Relaxed point defects in S8CH4 (P4/n)

Each is one defect in a periodic cell, named by the atoms that it adds and removes. Nearby atoms may have rearranged, and its site needn't be the most stable one. Unless it was free, the lattice is the bulk crystal's, which may come from another functional.

One interstitial S atom (C6H24S49, charge -2), loosely relaxed in r2SCAN+rVV10:
79
Lattice="10.663 0 0 0 10.663 0 0 0 12.8881" pbc="T T T"
C 8.027 2.688 0.062
H 3.638 7.763 0.298
H 1.913 8.182 0.315
S 1.686 0.409 0.36
S 0.458 4.675 0.405
H 8.286 3.569 0.649
H 7.924 1.833 0.734
S 4.828 1.37 0.798
S 3.846 4.725 0.869
S 0.617 1.821 1.396
S 3.4 0.079 1.469
S 1.974 5.184 1.622
S 4.76 3.139 1.851
S 8.437 5.63 2.368
S 5.547 7.376 2.383
S 10.176 0.865 2.79
S 10.046 8.488 2.953
S 7.268 10.191 3.025
S 6.619 5.895 3.323
S 9.901 6.51 3.482
S 5.614 9.084 3.514
H 2.343 7.048 3.673
H 2.705 8.791 3.736
H 8.583 2.672 3.863
H 6.835 3.006 3.853
S 8.724 9.401 4.24
C 2.555 7.89 4.333
C 7.712 2.869 4.487
S 1.31 0.674 4.741
H 3.454 7.685 4.917
S 0.501 3.827 5.049
H 1.714 8.049 5.009
H 7.872 3.77 5.083
S 3.773 4.61 5.147
H 7.548 2.021 5.154
S 4.616 1.348 5.281
S 0.281 1.982 5.91
S 1.949 4.884 6.05
S 3.12 0.277 6.092
S 4.785 3.188 6.218
S 8.622 5.846 6.805
S 5.736 7.483 6.818
S 7.366 10.393 6.949
S 10.315 8.722 6.96
S 6.816 6.023 7.761
H 9.068 2.624 7.937
H 7.329 3.01 7.88
S 10.026 6.893 7.858
S 5.946 9.232 7.864
S 9.163 10.121 7.919
H 2.869 8.639 7.962
H 2.458 6.91 8.092
C 8.179 2.819 8.539
C 2.686 7.817 8.656
S 1.51 0.754 9.22
S 4.771 1.422 9.209
H 7.966 1.954 9.168
H 8.353 3.687 9.177
H 3.573 7.65 9.27
H 1.846 8.066 9.308
S 0.814 3.976 9.542
S 4.053 4.67 9.511
S 3.299 0.358 10.15
S 0.471 2.114 10.337
S 5.142 3.125 10.296
S 2.323 4.814 10.629
S 10.268 8.826 10.89
S 8.8 5.823 11.113
S 5.883 7.474 11.071
S 7.397 10.462 11.071
H 2.956 8.779 11.888
H 2.54 7.049 11.981
S 10.269 6.968 11.969
S 6.028 9.29 12.033
S 9.242 10.217 11.959
S 6.997 6.07 12.064
H 8.83 2.495 12.237
H 7.09 2.856 12.418
C 2.762 7.943 12.562

One interstitial S atom (C6H24S49, charge -4), loosely relaxed in r2SCAN+rVV10:
79
Lattice="10.663 0 0 0 10.663 0 0 0 12.8881" pbc="T T T"
C 2.632 7.941 0.129
H 8.143 3.483 0.333
H 7.764 1.747 0.601
S 1.43 0.586 0.719
S 4.688 1.469 0.661
S 3.675 4.703 0.721
H 1.716 8.111 0.696
H 3.474 7.801 0.808
S 0.374 3.835 1.031
S 8.756 6.176 1.36
S 3.269 0.34 1.619
S 4.881 3.296 1.595
S 0.306 1.932 1.805
S 1.919 4.811 1.924
S 7.538 9.892 2.358
S 5.55 7.135 2.546
S 10.655 8.64 2.78
S 8.955 5.916 3.302
H 7.084 2.799 3.378
S 5.96 9.002 3.361
H 8.777 2.263 3.498
S 9.233 9.972 3.535
S 6.051 5.636 3.765
S 0.058 6.988 3.914
H 3.042 9.09 3.866
H 2.807 7.341 4.025
C 7.873 2.487 4.064
H 7.56 1.593 4.606
C 2.95 8.269 4.577
H 8.073 3.298 4.765
S 4.602 1.657 4.968
S 3.902 4.972 5.036
S 1.384 0.682 5.145
S 0.471 3.912 5.213
H 3.86 8.205 5.172
H 2.095 8.441 5.23
S 4.953 3.463 5.89
S 3.216 0.628 6.09
S 0.186 2.059 6.086
S 1.913 4.903 6.219
S 8.561 5.781 6.844
S 10.161 8.655 6.8
S 5.713 7.436 6.864
S 7.318 10.347 6.879
H 2.452 7.359 7.694
S 9.954 6.894 7.842
H 2.918 9.079 7.76
S 9.126 10.102 7.82
S 6.788 6.008 7.855
S 5.91 9.224 7.859
H 7.148 2.853 8.007
H 8.891 2.49 8.059
C 2.648 8.205 8.354
C 8.005 2.688 8.664
H 1.755 8.426 8.938
H 3.463 7.958 9.036
S 4.025 4.546 9.077
S 0.731 4.017 9.25
H 7.806 1.83 9.309
H 8.176 3.573 9.281
S 4.721 1.347 9.418
S 1.408 0.789 9.455
S 2.239 5.148 10.013
S 4.993 3.228 10.295
S 3.194 0.388 10.387
S 0.461 2.348 10.406
S 10.597 8.566 10.849
S 8.809 5.781 10.933
S 5.387 7.18 11.045
S 7.527 9.931 11.204
S 10.551 6.587 11.444
H 7.171 2.588 12.032
S 5.955 5.507 11.982
S 5.934 8.875 12.074
S 9.365 9.659 12.115
H 8.897 2.221 12.205
H 2.511 7.05 12.402
H 2.83 8.794 12.368
C 7.994 2.512 12.745

One interstitial S atom (C6H24S49, charge -1, atomic moments summing to 0.6 μB), loosely relaxed in r2SCAN+rVV10:
79
Lattice="10.663 0 0 0 10.663 0 0 0 12.8881" pbc="T T T"
C 8.067 2.695 0.049
S 1.788 0.728 0.321
H 3.585 7.734 0.354
H 1.869 8.204 0.377
S 0.551 4.417 0.481
H 7.962 1.831 0.708
H 8.314 3.568 0.653
S 4.952 1.386 0.799
S 3.934 4.652 0.792
S 3.429 0.135 1.373
S 2.053 5.099 1.589
S 0.851 1.965 1.732
S 4.859 3.147 1.853
S 8.417 5.641 2.364
S 5.531 7.354 2.363
S 10.061 0.97 2.599
S 10.037 8.513 2.918
S 7.223 10.194 2.963
S 6.609 5.898 3.329
S 9.883 6.541 3.461
S 5.586 9.079 3.468
H 2.319 7.064 3.647
H 2.675 8.807 3.71
H 8.604 2.691 3.884
H 6.855 2.996 3.867
S 8.718 9.47 4.172
C 2.536 7.904 4.308
C 7.73 2.871 4.507
H 3.443 7.698 4.88
S 1.396 0.57 5.04
S 0.534 3.772 4.999
H 1.702 8.052 4.996
H 7.873 3.773 5.104
S 3.763 4.626 5.097
S 4.62 1.402 5.207
H 7.576 2.019 5.171
S 0.306 2.004 6.014
S 1.93 4.9 5.983
S 3.151 0.304 6.103
S 4.77 3.212 6.175
S 8.616 5.831 6.801
S 5.747 7.491 6.796
S 10.306 8.702 6.955
S 7.382 10.394 6.97
S 6.804 6.018 7.741
H 9.017 2.626 7.946
H 7.278 3.01 7.9
S 10.021 6.876 7.853
H 2.866 8.661 7.935
S 5.948 9.233 7.86
S 9.176 10.105 7.935
H 2.466 6.927 8.055
C 8.133 2.823 8.554
C 2.688 7.833 8.624
H 7.925 1.96 9.19
H 8.312 3.696 9.185
H 3.576 7.668 9.238
S 1.523 0.672 9.263
S 4.783 1.419 9.26
H 1.845 8.073 9.277
S 0.789 3.915 9.421
S 4.023 4.664 9.439
S 3.325 0.326 10.193
S 0.468 2.086 10.299
S 5.095 3.153 10.311
S 2.261 4.86 10.476
S 10.297 8.74 11.024
S 8.703 5.806 11.079
S 5.818 7.47 11.066
S 7.43 10.404 11.118
H 2.929 8.77 11.947
S 6.899 6.027 12.032
S 10.148 6.932 12.007
H 2.465 7.051 12.042
S 6.023 9.26 12.063
S 9.24 10.151 12.063
H 8.874 2.512 12.224
H 7.135 2.869 12.397
C 2.712 7.941 12.623

One interstitial S atom (C6H24S49, charge -3, atomic moments summing to 0.6 μB), loosely relaxed in r2SCAN+rVV10:
79
Lattice="10.663 0 0 0 10.663 0 0 0 12.8881" pbc="T T T"
C 2.677 7.993 0.146
H 8.147 3.458 0.336
H 7.743 1.732 0.618
S 1.431 0.587 0.744
S 4.674 1.508 0.708
S 3.764 4.755 0.716
H 1.745 8.158 0.686
S 0.519 3.826 0.835
H 3.501 7.87 0.85
S 8.497 6.382 1.202
S 4.914 3.336 1.63
S 3.254 0.398 1.687
S 0.287 1.985 1.716
S 1.951 4.847 1.848
S 7.518 9.949 2.404
S 5.583 7.172 2.602
S 10.564 8.521 2.745
S 8.884 5.647 2.957
H 7.105 2.812 3.407
S 5.937 9.064 3.392
H 8.797 2.274 3.527
S 9.252 9.953 3.514
H 2.953 9.056 3.829
S 6.119 5.722 3.856
S 10.532 6.892 3.877
H 2.722 7.304 3.98
C 7.891 2.492 4.094
C 2.874 8.229 4.535
H 7.576 1.593 4.626
H 8.089 3.293 4.808
S 4.599 1.663 4.977
S 1.384 0.7 5.097
S 3.826 4.945 5.098
H 3.795 8.163 5.115
S 0.503 3.916 5.157
H 2.03 8.396 5.205
S 4.942 3.446 5.924
S 0.2 2.081 6.04
S 3.206 0.61 6.059
S 1.932 4.918 6.196
S 8.553 5.794 6.832
S 10.197 8.652 6.847
S 5.715 7.457 6.884
S 7.346 10.341 6.892
H 2.47 7.357 7.72
S 9.968 6.871 7.845
H 2.924 9.08 7.792
S 9.149 10.098 7.847
S 6.791 6.016 7.858
S 5.934 9.235 7.885
H 7.143 2.879 8.019
H 8.885 2.512 8.052
C 2.665 8.2 8.385
C 8.005 2.708 8.667
H 1.776 8.412 8.978
S 4.013 4.516 9.077
H 3.489 7.954 9.057
S 0.736 3.995 9.241
H 7.81 1.846 9.308
H 8.182 3.588 9.29
S 1.414 0.761 9.42
S 4.706 1.334 9.408
S 2.265 5.109 10.019
S 4.999 3.201 10.296
S 3.186 0.376 10.385
S 0.453 2.31 10.367
S 10.578 8.599 10.866
S 5.427 7.147 11.039
S 8.874 5.779 11.17
S 7.508 9.909 11.24
S 10.655 6.629 11.493
H 7.155 2.572 12.047
S 6.007 5.467 11.96
S 5.956 8.831 12.105
S 9.358 9.66 12.149
H 8.878 2.182 12.214
H 2.582 7.094 12.425
H 2.883 8.841 12.381
C 7.981 2.487 12.755

C in place of one H atom (C7H23S48, charge +1), loosely relaxed in r2SCAN+rVV10:
78
Lattice="10.663 0 0 0 10.663 0 0 0 12.8881" pbc="T T T"
C 8.061 2.36 0.158
H 3.077 8.486 0.476
H 8.042 1.389 0.653
S 3.858 4.638 0.842
S 1.396 0.686 0.907
S 4.643 1.41 0.899
H 8.181 3.135 0.919
S 0.607 3.928 0.903
S 2.085 5.032 1.793
S 3.184 0.346 1.859
S 0.388 2.157 1.911
S 4.903 3.198 1.863
S 8.514 5.701 2.483
S 10.202 8.577 2.48
S 5.608 7.38 2.586
S 7.319 10.267 2.587
S 9.971 6.774 3.437
S 6.731 5.916 3.476
S 9.144 10.002 3.493
S 5.895 9.165 3.563
H 8.91 2.381 3.701
H 7.181 2.812 3.655
H 2.355 7.185 3.693
H 2.773 8.92 3.741
C 8.039 2.641 4.307
C 2.564 8.035 4.346
H 8.25 3.546 4.88
H 7.816 1.823 4.996
H 3.428 7.809 4.974
H 1.696 8.226 4.98
S 4.695 1.462 5.111
S 3.906 4.715 5.078
S 1.445 0.698 5.197
S 0.678 3.949 5.177
S 5.011 3.278 6.023
S 3.254 0.422 6.13
S 2.161 5.001 6.117
S 0.41 2.172 6.166
S 8.527 5.692 6.743
S 5.66 7.407 6.825
S 10.242 8.565 6.759
S 7.363 10.289 6.842
S 6.758 5.95 7.749
S 10.001 6.748 7.688
S 9.187 10.019 7.745
S 5.942 9.182 7.815
H 7.245 2.843 7.943
H 8.976 2.434 8.021
H 2.713 8.916 7.974
H 2.429 7.164 8.087
C 8.09 2.67 8.613
C 2.575 8.081 8.663
S 4.616 1.767 9.175
H 8.276 3.568 9.204
H 7.864 1.833 9.28
H 3.463 7.984 9.292
H 1.699 8.262 9.292
S 1.463 0.777 9.447
S 0.681 4.019 9.573
S 3.88 4.967 9.617
S 3.347 0.571 10.24
S 5.006 3.397 10.344
S 0.461 2.201 10.509
S 2.08 5.072 10.624
S 9.5 8.395 10.668
S 6.854 10.377 11.09
S 5.695 7.038 11.204
S 8.352 5.402 11.383
S 8.792 10.069 11.625
H 2.716 8.929 11.682
C 4.649 8.095 11.969
S 9.619 6.867 12.056
H 2.726 7.234 12.143
H 8.897 2.399 12.347
C 3.217 8.198 12.316
S 6.07 8.884 12.443
H 7.127 2.513 12.501
S 6.641 5.45 12.453

C in place of one H atom (C7H23S48, charge -1), loosely relaxed in r2SCAN+rVV10:
78
Lattice="10.663 0 0 0 10.663 0 0 0 12.8881" pbc="T T T"
C 2.946 8.074 0.221
H 7.812 1.718 0.541
H 8.206 3.452 0.519
S 3.89 4.521 0.503
H 1.91 8.309 0.507
S 0.653 3.839 0.699
S 4.702 1.354 0.841
S 1.463 0.628 0.94
C 3.684 7.66 1.381
S 2.154 4.975 1.513
S 5.025 3.242 1.612
S 0.381 2.137 1.804
S 3.258 0.408 1.934
S 8.567 5.441 2.446
S 10.198 8.423 2.389
S 4.632 7.498 2.533
S 7.383 10.352 2.516
S 6.727 5.792 3.156
S 9.984 6.602 3.373
S 9.215 9.936 3.379
S 5.854 9.585 3.569
H 8.89 2.362 3.727
H 7.175 2.832 3.703
H 2.483 8.948 3.948
H 2.034 7.228 4.029
C 8.02 2.583 4.347
C 2.336 8.097 4.614
H 7.782 1.708 4.953
H 8.23 3.441 4.988
S 1.487 0.699 5.114
S 4.759 1.527 5.102
S 0.639 3.933 5.123
S 3.889 4.762 5.092
H 3.264 7.885 5.148
H 1.553 8.332 5.335
S 3.295 0.46 6.068
S 0.406 2.131 6.087
S 4.974 3.331 6.074
S 2.099 4.992 6.086
S 5.701 7.496 6.65
S 8.516 5.763 6.679
S 7.409 10.344 6.839
S 10.233 8.607 6.88
S 6.717 6.017 7.629
S 5.924 9.24 7.711
S 9.933 6.774 7.757
H 8.901 2.514 7.934
H 7.171 2.921 7.915
H 2.466 7.128 7.93
H 2.866 8.861 7.929
S 9.147 10.019 7.879
C 8.033 2.733 8.558
C 2.675 7.993 8.562
H 7.827 1.881 9.209
H 8.232 3.615 9.169
H 3.553 7.793 9.181
H 1.814 8.19 9.203
S 1.486 0.621 9.366
S 4.723 1.417 9.355
S 0.676 3.861 9.373
S 3.915 4.663 9.357
S 3.273 0.356 10.339
S 0.419 2.068 10.342
S 4.995 3.21 10.313
S 2.13 4.934 10.336
S 8.63 5.676 11.141
S 5.807 7.39 11.107
S 10.392 8.515 11.146
S 7.537 10.231 11.069
H 7.197 2.753 12.112
S 6.855 5.964 12.136
S 10.086 6.727 12.116
S 6.079 9.192 12.052
S 9.306 9.987 12.075
H 8.932 2.362 12.196
H 2.905 7.291 12.34
H 3.382 8.985 12.673
C 8.037 2.571 12.786

C in place of one S atom (C7H24S47, charge -2), loosely relaxed in r2SCAN+rVV10:
78
Lattice="10.663 0 0 0 10.663 0 0 0 12.8881" pbc="T T T"
H 3.311 7.859 0.314
S 4.922 0.77 0.497
H 8.312 3.524 0.556
S 0.51 3.995 0.623
H 1.572 8.121 0.587
H 7.756 1.831 0.669
S 1.414 0.666 0.778
S 3.221 5.212 1.444
S 3.339 0.281 1.642
S 0.463 2.265 1.641
C 4.434 4.328 1.814
S 5.575 3.327 2.143
S 10.328 8.716 2.442
S 8.683 5.763 2.595
S 5.831 7.485 2.638
S 7.434 10.429 2.56
S 10.193 6.896 3.388
S 6.026 9.32 3.535
S 9.263 10.13 3.468
H 2.908 8.861 3.589
S 6.988 6.161 3.68
H 2.582 7.115 3.672
H 9.039 2.531 3.776
H 7.334 3 3.978
C 2.715 8.023 4.261
C 8.241 2.705 4.501
H 1.814 8.218 4.847
H 3.561 7.896 4.94
S 1.52 0.713 5.02
S 4.751 1.473 5.028
H 8.058 1.792 5.07
S 0.796 3.965 5.089
H 8.535 3.502 5.187
S 4.024 4.727 5.161
S 3.306 0.372 5.97
S 0.528 2.167 6.055
S 5.046 3.211 6.082
S 2.227 4.999 6.114
S 10.241 8.595 6.778
S 7.369 10.275 6.778
S 8.588 5.714 6.893
S 5.709 7.398 6.866
S 9.176 10.06 7.728
S 10.032 6.833 7.812
S 5.951 9.21 7.797
S 6.808 6.001 7.877
H 2.333 7.173 7.911
H 2.764 8.902 7.947
H 8.918 2.377 7.972
H 7.183 2.782 7.957
C 8.044 2.58 8.595
C 2.553 8.023 8.558
H 7.831 1.716 9.229
H 8.24 3.444 9.231
H 3.414 7.788 9.186
H 1.691 8.226 9.199
S 4.533 1.292 9.309
S 3.92 4.53 9.276
S 1.255 0.703 9.485
S 0.65 3.963 9.567
S 3.081 0.291 10.332
S 4.958 3.076 10.261
S 2.248 4.969 10.368
S 0.39 2.21 10.591
S 5.46 7.239 10.872
S 8.368 5.582 11.027
S 9.88 8.559 11.133
S 7.006 10.29 11.173
S 6.474 5.803 11.838
S 9.724 6.724 12.051
H 2.121 7.107 12.113
H 2.372 8.869 12.078
S 8.817 10.001 12.122
H 8.774 2.363 12.195
S 5.485 9.403 12.183
H 7.071 2.902 12.319
C 2.345 7.987 12.717
C 7.975 2.655 12.877

C in place of one S atom (C7H24S47, charge -1, atomic moments summing to 0.7 μB), loosely relaxed in r2SCAN+rVV10:
78
Lattice="10.663 0 0 0 10.663 0 0 0 12.8881" pbc="T T T"
H 3.475 7.971 0.404
H 8.254 3.436 0.559
S 0.494 3.913 0.611
H 1.727 8.174 0.598
S 4.714 0.916 0.668
H 7.764 1.725 0.651
S 1.311 0.612 0.763
S 3.146 0.324 1.726
S 0.38 2.242 1.656
S 5.31 3.536 1.75
S 2.779 5.314 1.727
C 4.099 4.498 1.771
S 10.305 8.675 2.454
S 7.372 10.33 2.508
S 8.64 5.757 2.566
S 5.738 7.405 2.655
S 10.142 6.866 3.407
S 9.199 10.092 3.431
S 5.965 9.247 3.522
H 8.925 2.528 3.625
S 6.927 6.072 3.646
H 2.836 8.846 3.695
H 7.202 2.965 3.758
H 2.513 7.101 3.804
C 8.101 2.708 4.319
C 2.649 8.016 4.379
H 7.919 1.81 4.913
S 1.467 0.696 5.034
S 4.713 1.463 5.014
H 8.361 3.533 4.987
H 1.752 8.218 4.968
S 0.753 3.952 5.082
H 3.498 7.899 5.054
S 3.999 4.708 5.172
S 3.261 0.388 5.979
S 0.436 2.152 6.027
S 5.029 3.19 6.075
S 2.198 4.96 6.122
S 8.622 5.712 6.832
S 5.718 7.395 6.833
S 10.267 8.614 6.809
S 7.385 10.289 6.818
S 6.821 5.957 7.784
S 10.051 6.82 7.784
S 5.956 9.196 7.789
S 9.184 10.053 7.775
H 2.425 7.202 7.942
H 8.881 2.43 7.978
H 7.144 2.83 7.973
H 2.831 8.937 7.973
C 8.01 2.629 8.606
C 2.639 8.056 8.588
H 7.807 1.761 9.237
H 8.209 3.492 9.243
H 3.513 7.839 9.205
H 1.783 8.247 9.239
S 1.384 0.681 9.414
S 0.671 3.927 9.416
S 3.927 4.613 9.356
S 4.637 1.378 9.45
S 2.169 4.973 10.347
S 3.147 0.383 10.427
S 0.369 2.158 10.406
S 4.951 3.178 10.394
S 5.664 7.254 11.038
S 8.561 5.609 11.091
S 10.153 8.549 11.084
S 7.264 10.195 11.118
S 6.75 5.835 12.028
S 9.975 6.74 12.04
S 5.815 9.064 12.017
H 2.552 8.919 12.1
S 9.063 9.963 12.075
H 8.767 2.304 12.181
H 2.364 7.149 12.169
H 7.047 2.779 12.3
C 2.531 8.053 12.758
C 7.955 2.561 12.863

H in place of one C atom (C5H25S48, charge +1), loosely relaxed in r2SCAN+rVV10:
78
Lattice="10.663 0 0 0 10.663 0 0 0 12.8881" pbc="T T T"
C 7.958 2.586 0.068
H 7.739 1.738 0.722
H 8.142 3.473 0.678
S 0.627 3.803 0.828
S 3.854 4.616 0.828
S 1.43 0.557 0.91
S 4.695 1.38 0.909
H 2.617 7.553 1.002
H 2.867 8.23 1.134
S 0.352 2.036 1.833
S 4.934 3.201 1.833
S 2.061 4.905 1.789
S 3.231 0.312 1.869
S 8.557 5.635 2.563
S 5.697 7.369 2.567
S 10.302 8.483 2.561
S 7.441 10.217 2.57
S 6.766 5.911 3.527
S 10.017 6.695 3.529
S 5.984 9.155 3.538
S 9.234 9.938 3.527
H 8.857 2.391 3.694
H 7.124 2.799 3.697
H 2.859 8.801 3.74
H 2.456 7.068 3.753
C 7.993 2.599 4.329
C 2.658 7.939 4.379
H 7.791 1.735 4.965
H 8.198 3.471 4.953
H 3.528 7.744 5.01
H 1.79 8.146 5.008
S 1.434 0.584 5.184
S 4.686 1.382 5.164
S 0.636 3.832 5.165
S 3.887 4.634 5.163
S 3.233 0.323 6.14
S 0.364 2.043 6.137
S 4.963 3.177 6.116
S 2.093 4.901 6.122
S 8.564 5.633 6.846
S 5.721 7.389 6.83
S 10.269 8.512 6.812
S 7.425 10.263 6.863
H 2.482 7.348 7.674
S 6.775 5.934 7.804
S 10.008 6.729 7.795
S 5.984 9.172 7.814
S 9.226 9.962 7.805
H 8.786 2.389 7.989
H 7.052 2.765 8.008
H 2.884 9.027 8.069
C 2.666 8.045 8.496
C 7.928 2.586 8.635
H 3.524 7.695 9.077
H 1.775 8.097 9.124
H 7.755 1.721 9.28
H 8.119 3.466 9.252
S 0.621 3.899 9.328
S 3.838 4.708 9.297
S 1.353 0.669 9.577
S 4.737 1.522 9.557
S 4.991 3.371 10.349
S 2.075 4.942 10.323
S 0.248 2.161 10.379
S 3.117 0.864 10.734
H 3.441 10.21 10.78
S 8.576 5.653 11.134
H 2.68 8.354 11.116
S 7.412 10.196 11.12
S 5.7 7.332 11.159
S 10.277 8.505 11.167
H 2.869 8.517 11.82
S 6.795 5.906 12.128
S 10.021 6.711 12.127
S 5.95 9.144 12.104
S 9.18 9.945 12.126
H 7.109 2.767 12.292
H 8.844 2.363 12.357

H in place of one S atom (C6H25S47, charge +1), loosely relaxed in r2SCAN+rVV10:
78
Lattice="10.663 0 0 0 10.663 0 0 0 12.8881" pbc="T T T"
C 7.829 2.749 0.163
C 2.719 7.724 0.165
S 1.271 3.393 0.326
S 4.268 1.834 0.692
S 1.478 0.281 0.809
H 7.635 1.883 0.8
H 8.116 3.603 0.782
H 2.723 5.424 0.832
H 3.615 7.554 0.767
H 1.856 7.884 0.817
S 0.419 1.913 1.462
S 2.384 4.442 1.74
S 3.278 0.32 1.76
S 4.408 3.371 1.908
S 8.672 5.705 2.536
S 5.804 7.369 2.507
S 10.335 8.577 2.525
S 7.451 10.247 2.476
S 6.87 5.933 3.491
S 10.095 6.799 3.517
S 6.029 9.172 3.469
S 9.248 10.045 3.45
H 8.81 2.475 3.561
H 7.071 2.862 3.582
H 2.512 7.151 3.616
H 2.948 8.879 3.618
C 7.946 2.66 4.204
C 2.739 8.013 4.249
H 7.757 1.783 4.826
H 8.147 3.52 4.846
H 3.613 7.794 4.866
H 1.885 8.228 4.894
S 1.453 0.697 5.043
S 0.661 3.927 5.046
S 4.69 1.477 5.139
S 3.898 4.733 5.147
S 0.355 2.132 5.997
S 3.212 0.407 6.062
S 4.949 3.262 6.116
S 2.08 4.995 6.069
S 8.578 5.74 6.798
S 5.739 7.482 6.818
S 10.313 8.586 6.765
S 7.471 10.326 6.785
S 9.264 10.044 7.744
S 6.806 6.031 7.791
S 10.038 6.809 7.757
S 6.03 9.271 7.783
H 7.188 2.88 7.95
H 8.922 2.483 7.997
H 2.483 7.243 7.976
H 2.882 8.978 8.015
C 8.038 2.686 8.606
C 2.675 8.098 8.628
H 7.826 1.821 9.238
H 8.22 3.558 9.236
H 3.536 7.887 9.266
H 1.797 8.284 9.251
S 0.62 3.955 9.425
S 3.882 4.725 9.353
S 4.655 1.482 9.459
S 1.407 0.701 9.555
S 2.103 5.046 10.329
S 4.955 3.308 10.36
S 3.212 0.46 10.492
S 0.325 2.197 10.453
S 8.546 5.713 11.112
S 5.72 7.496 11.081
S 10.316 8.557 11.15
S 7.48 10.339 11.133
S 6.749 6.021 12.055
S 9.998 6.764 12.097
S 6.002 9.275 12.067
S 9.25 10.017 12.118
H 8.635 2.518 12.351
H 2.529 6.879 12.383
H 2.879 8.601 12.422
H 6.93 2.996 12.482

H in place of one S atom (C6H25S47, charge -1), loosely relaxed in r2SCAN+rVV10:
78
Lattice="10.663 0 0 0 10.663 0 0 0 12.8881" pbc="T T T"
C 2.643 7.918 0.047
C 7.917 2.731 0.098
H 7.714 1.869 0.735
H 8.156 3.595 0.72
S 4.069 4.591 0.707
H 3.506 7.727 0.687
H 1.776 8.137 0.673
S 1.551 0.59 0.771
S 4.895 1.208 0.896
H 4.401 3.243 0.927
S 0.804 3.9 0.875
S 0.468 2.062 1.727
S 3.334 0.274 1.776
S 2.407 4.74 1.876
S 8.644 5.724 2.51
S 5.732 7.371 2.533
S 10.287 8.633 2.49
S 7.366 10.282 2.526
S 6.854 5.95 3.487
S 10.075 6.835 3.461
S 5.973 9.159 3.513
S 9.185 10.045 3.474
H 8.864 2.48 3.618
H 7.115 2.819 3.592
H 2.857 8.851 3.648
H 2.474 7.112 3.653
C 7.983 2.664 4.236
C 2.661 7.984 4.282
H 7.806 1.803 4.884
H 8.149 3.549 4.855
H 3.526 7.797 4.921
H 1.789 8.178 4.91
S 1.428 0.666 5.044
S 4.667 1.46 5
S 0.676 3.925 5.092
S 3.946 4.699 5.135
S 3.228 0.381 5.981
S 0.388 2.123 6.036
S 4.974 3.193 6.058
S 2.142 4.957 6.081
S 8.584 5.719 6.823
S 5.711 7.423 6.816
S 10.276 8.594 6.801
S 7.409 10.293 6.788
S 6.793 5.986 7.79
S 10.029 6.807 7.782
S 5.968 9.223 7.769
S 9.2 10.045 7.761
H 8.865 2.471 7.967
H 7.128 2.863 7.97
H 2.464 7.149 7.969
H 2.855 8.887 7.975
C 7.997 2.666 8.599
C 2.66 8.016 8.604
H 7.801 1.798 9.232
H 8.195 3.533 9.233
H 3.527 7.816 9.236
H 1.792 8.209 9.237
S 0.669 3.899 9.426
S 3.919 4.658 9.434
S 1.436 0.653 9.492
S 4.669 1.41 9.47
S 0.369 2.13 10.426
S 4.969 3.204 10.42
S 2.127 4.966 10.384
S 3.216 0.385 10.479
S 8.557 5.776 11.091
S 5.693 7.488 11.124
S 10.215 8.657 11.151
S 7.348 10.358 11.204
S 6.767 6.032 12.07
S 10.001 6.837 12.079
S 5.872 9.3 12.151
S 9.143 10.081 12.167
H 8.763 2.514 12.332
H 2.448 7.039 12.32
H 2.85 8.781 12.299
H 7.033 2.941 12.382

S in place of one C atom (C5H24S49, charge +2), loosely relaxed in r2SCAN+rVV10:
78
Lattice="10.663 0 0 0 10.663 0 0 0 12.8881" pbc="T T T"
S 2.336 8.356 0.19
H 8.221 3.418 0.549
H 7.788 1.695 0.68
S 0.693 3.965 0.836
S 3.97 4.675 0.803
S 4.713 1.429 0.92
S 1.415 0.733 0.986
H 3.241 7.951 1.107
H 0.481 8.532 1.69
S 5.042 3.253 1.805
S 2.193 4.994 1.779
S 3.221 0.472 1.941
S 0.376 2.238 1.881
S 9.814 8.278 1.996
S 8.524 5.464 2.541
S 7.401 10.246 2.482
S 5.777 7.341 2.605
S 10.044 6.597 3.248
S 9.29 9.94 3.173
H 2.405 7.16 3.504
H 2.809 8.905 3.528
S 6.811 5.889 3.61
S 6.078 9.12 3.586
H 8.948 2.343 3.703
H 7.208 2.729 3.682
C 2.499 8.049 4.132
C 8.068 2.525 4.324
H 1.544 8.266 4.617
H 7.863 1.648 4.941
H 3.249 7.864 4.904
H 8.257 3.381 4.976
S 1.46 0.69 5.139
S 4.727 1.415 5.121
S 0.725 3.949 5.148
S 3.974 4.673 5.114
S 3.257 0.357 6.075
S 0.436 2.161 6.117
S 5.019 3.203 6.084
S 2.201 5.008 6.089
S 7.561 10.221 6.732
S 8.637 5.654 6.775
S 5.768 7.392 6.778
S 10.419 8.487 6.793
S 6.846 5.942 7.739
S 6.09 9.191 7.712
S 9.335 9.953 7.726
S 10.095 6.705 7.76
H 8.865 2.349 7.923
H 7.128 2.716 7.939
H 2.652 7.455 8.115
H 3.016 9.182 8.253
C 8.003 2.537 8.567
C 2.849 8.263 8.823
H 7.833 1.668 9.209
H 8.19 3.415 9.19
S 0.683 3.941 9.336
S 3.927 4.656 9.319
H 3.742 8.009 9.403
S 1.338 0.7 9.539
S 4.741 1.454 9.481
H 1.987 8.373 9.487
S 2.163 4.962 10.312
S 0.334 2.213 10.411
S 5.022 3.257 10.366
H 3.45 10.055 10.457
S 3.147 0.695 10.649
S 10.21 8.437 10.919
S 8.504 5.57 11.018
S 7.367 10.163 11.066
S 5.672 7.292 11.17
S 10.014 6.64 11.894
S 9.205 9.906 11.941
S 6.794 5.863 12.115
S 5.961 9.102 12.111
H 7.176 2.666 12.2
H 8.903 2.238 12.287
H 2.104 7.099 12.66
C 8.022 2.505 12.873
